Relaxed structures: Fm-3m NdSe(100) on I4/mcm KN3(001)

2 cells of NdSe(100) on 1 of KN3(001), with [010] along [010]; the film is strained by +1.7% and +1.7% in the plane and −0.2% along its normal. The learned potential PET-MAD placed the film on the substrate, for up to three pairs of terminations. DFT then relaxed up to 6 Å on each side of the interface, with the rest of the substrate held and the rest of the film rigid, and the same atoms of each slab alone.

The interface (12 K, 36 N, 8 Nd and 8 Se atoms), relaxed in r2SCAN+rVV10:
64
Lattice="6.0584 0 0 0 6.0584 0 0 0 46.08" pbc="T T F"
N 0.84 2.202 7.036
N 0.008 3.033 7.027
N 5.23 3.86 7.022
K 6.056 0.003 8.448
K 3.036 3.035 8.451
N 2.201 0.833 10.248
N 5.229 2.196 10.163
N 6.057 3.029 10.159
N 0.827 3.861 10.159
N 3.862 5.228 10.242
N 3.033 0.002 10.252
K 0 0.005 11.964
K 3.028 3.033 11.966
N 3.029 0 13.708
N 3.865 0.836 13.708
N 0.836 2.193 13.708
N 0 3.029 13.708
N 5.223 3.865 13.708
N 2.193 5.223 13.708
K 0 0 15.435
K 3.029 3.029 15.435
N 3.029 0 17.162
N 2.193 0.836 17.162
N 5.223 2.193 17.162
N 0 3.029 17.162
N 0.836 3.865 17.162
N 3.865 5.223 17.162
K 0 0 18.889
K 3.029 3.029 18.889
N 3.029 0 20.615
N 3.865 0.836 20.615
N 0.836 2.193 20.615
N 0 3.029 20.615
N 5.223 3.865 20.615
N 2.193 5.223 20.615
K 3.031 3.029 22.383
K 0.002 6.057 22.383
N 5.23 2.195 24.115
N 0.003 3.027 24.111
N 0.835 3.859 24.117
N 2.202 0.83 24.154
N 3.866 5.225 24.156
N 3.034 6.056 24.153
K 3.032 3.028 25.927
K 0.009 6.055 25.927
N 3.043 0.003 27.26
N 3.873 0.834 27.29
N 2.212 5.231 27.288
Se 1.477 1.573 29.625
Se 4.612 4.495 29.624
Nd 4.521 1.481 29.864
Nd 1.568 4.587 29.865
Nd 1.542 1.511 32.671
Se 4.575 1.535 32.749
Se 1.518 4.536 32.749
Nd 4.552 4.56 32.671
Se 1.533 1.523 35.652
Nd 4.564 1.524 35.692
Nd 1.534 4.553 35.692
Se 4.562 4.552 35.652
Nd 1.53 1.527 38.554
Nd 4.559 4.556 38.554
Se 4.56 1.527 38.854
Se 1.531 4.556 38.854

The strained slab of Fm-3m NdSe(100) alone (8 Nd and 8 Se atoms), relaxed in r2SCAN+rVV10:
16
Lattice="6.0584 0 0 0 6.0584 0 0 0 22.4" pbc="T T F"
Se 1.541 1.524 6.623
Se 4.57 4.553 6.623
Nd 4.57 1.524 6.968
Nd 1.54 4.553 6.968
Nd 1.54 1.523 9.681
Nd 4.57 4.55 9.681
Se 4.569 1.521 9.801
Se 1.541 4.552 9.801
Se 1.539 1.52 12.69
Nd 4.569 1.521 12.73
Nd 1.54 4.55 12.73
Se 4.568 4.549 12.69
Nd 1.536 1.524 15.592
Nd 4.565 4.553 15.592
Se 4.566 1.524 15.892
Se 1.537 4.553 15.892
